Relaxed structures: Im-3m W(100) on R-3c Al2O3(01-12)

5 cells of W(100) on 2 of Al2O3(01-12), with [012] along [20-2-1]; the film is strained by +2.4% and −4.9% in the plane and +1.3% along its normal. The learned potential PET-MAD placed the film on the substrate, for up to three pairs of terminations. DFT then relaxed up to 6 Å on each side of the interface, with the rest of the substrate held and the rest of the film rigid, and the same atoms of each slab alone.

The interface (Al40O60W40), relaxed in r2SCAN+rVV10:
140
Lattice="4.7491 5.1145 0 -4.7491 5.1145 0 0 0 43.2" pbc="T T F"
O -0.766 3.574 7.139
O -1.608 6.132 7.137
O 3.141 6.132 7.137
O -0.766 8.689 7.139
Al -2.239 2.68 7.546
Al -0.135 5.237 7.546
Al 4.614 5.237 7.546
Al -2.239 7.795 7.546
O 0.93 1.597 8.052
O -3.304 4.154 8.052
O 1.445 4.154 8.052
O 0.93 6.712 8.052
Al 0.019 3.032 8.828
Al -2.392 5.589 8.827
Al 2.357 5.589 8.827
Al 0.019 8.146 8.828
O -1.639 2.291 9.276
O -0.735 4.849 9.277
O 4.014 4.849 9.277
O -1.639 7.406 9.276
O 0.736 3.118 10.554
O -3.111 5.676 10.553
O 1.638 5.676 10.553
O 0.736 8.232 10.554
Al -0.001 4.905 10.94
Al -2.373 7.463 10.939
Al 2.376 7.462 10.939
Al -0.001 10.02 10.94
O -0.92 1.233 11.647
O -1.454 3.791 11.647
O 3.295 3.791 11.647
O -0.92 6.348 11.647
Al 0 2.676 12.355
Al -2.375 5.233 12.355
Al 2.375 5.233 12.355
Al 0 7.79 12.355
O 1.647 1.909 12.71
O -4.022 4.466 12.71
O 0.727 4.466 12.71
O 1.647 7.023 12.71
O -0.727 2.763 14.056
O -1.647 5.32 14.056
O 3.102 5.32 14.056
O -0.727 7.878 14.056
Al 0 4.553 14.411
Al -2.374 7.11 14.411
Al 2.374 7.11 14.411
Al 0 9.668 14.411
O 1.454 3.438 15.119
O -3.829 5.995 15.119
O 0.92 5.995 15.119
O 1.454 8.553 15.119
Al 0 2.323 15.827
Al -2.374 4.881 15.827
Al 2.374 4.881 15.827
Al 0 7.438 15.827
O -0.727 4.114 16.182
O -1.647 6.671 16.182
O 3.102 6.671 16.182
O -0.727 9.228 16.182
O 0.727 2.411 17.527
O -3.102 4.968 17.527
O 1.647 4.968 17.527
O 0.727 7.525 17.527
Al 0 4.201 17.883
Al -2.374 6.758 17.883
Al 2.374 6.758 17.883
Al 0 9.315 17.883
O -1.455 3.085 18.6
O -0.919 5.639 18.594
O 3.831 5.645 18.593
O -1.456 8.2 18.579
Al 0 1.969 19.315
Al -2.374 4.532 19.313
Al 2.368 4.517 19.297
Al 0.002 7.086 19.289
O 1.645 6.312 19.641
O 0.727 8.88 19.644
O 0.726 3.74 19.68
O -3.095 6.327 19.674
O -0.731 2.045 21.034
O -1.654 4.607 21.02
O 3.095 4.603 20.987
O -0.729 7.193 20.973
Al 2.364 6.371 21.336
Al -0.019 8.953 21.338
Al -0.021 3.827 21.393
Al -2.358 6.432 21.385
O -3.845 5.295 22.037
O 0.909 5.261 22.024
O 1.464 7.834 22.025
O 1.43 2.718 22.18
Al 0.081 6.75 22.731
Al -0.097 1.548 22.835
Al -2.449 4.248 22.761
Al 2.395 4.166 22.842
O 3.005 5.903 23.142
O -1.577 6.005 23.087
O -0.667 8.566 23.135
O -0.792 3.328 23.229
W 1.001 2.762 24.957
W 1.905 5.827 25.049
W 0.151 9.755 25.045
W -1.701 3.595 25.146
W -1.059 6.714 25.081
W -0.885 1.639 26.596
W 2.893 3.752 26.556
W 0.04 4.788 26.61
W -2.828 5.75 26.618
W 0.996 7.821 26.594
W 0.993 2.707 28.203
W -1.857 3.719 28.232
W 1.94 5.782 28.222
W -0.922 6.801 28.223
W 0.037 9.851 28.222
W -0.906 1.681 29.798
W 2.884 3.727 29.793
W 0.038 4.756 29.8
W -2.814 5.767 29.805
W 0.983 7.815 29.801
W 0.985 2.706 31.411
W -1.864 3.729 31.411
W 1.935 5.775 31.411
W -0.915 6.798 31.411
W 0.035 9.866 31.411
W -0.914 1.683 32.979
W 2.885 3.729 32.979
W 0.036 4.752 32.979
W -2.814 5.775 32.979
W 0.986 7.821 32.979
W 0.987 2.707 34.633
W -1.862 3.729 34.633
W 1.937 5.775 34.633
W -0.912 6.798 34.633
W 0.038 9.867 34.633
W -0.905 1.679 36.073
W 2.894 3.725 36.073
W 0.045 4.748 36.073
W -2.805 5.771 36.073
W 0.995 7.816 36.073

The strained slab of Im-3m W(100) alone (W40), relaxed in r2SCAN+rVV10:
40
Lattice="4.7491 5.1145 0 -4.7491 5.1145 0 0 0 24" pbc="T T F"
W 1.062 2.733 6.527
W -1.654 3.526 6.496
W 1.9 6.025 6.513
W -0.989 6.46 6.503
W -0.114 9.886 6.551
W -0.903 1.633 8.046
W 2.881 3.702 8.017
W 0.057 4.705 8.024
W -2.853 5.716 8.004
W 0.94 7.836 7.977
W -1.869 3.701 9.627
W 1.91 5.772 9.642
W -0.932 6.755 9.628
W 0.981 2.673 9.667
W 0.011 9.827 9.668
W -0.923 1.657 11.227
W 2.874 3.704 11.229
W 0.027 4.725 11.227
W -2.827 5.737 11.221
W 0.964 7.795 11.22
W 0.97 2.678 12.837
W -1.879 3.7 12.837
W 1.92 5.746 12.837
W -0.93 6.769 12.837
W 0.02 9.838 12.837
W -0.929 1.655 14.405
W 2.87 3.701 14.405
W 0.021 4.723 14.405
W -2.829 5.746 14.405
W 0.971 7.792 14.405
W 0.973 2.678 16.06
W -1.877 3.701 16.06
W 1.922 5.747 16.06
W -0.927 6.77 16.06
W 0.023 9.838 16.06
W -0.92 1.65 17.499
W 2.879 3.696 17.499
W 0.03 4.719 17.499
W -2.82 5.742 17.499
W 0.98 7.788 17.499
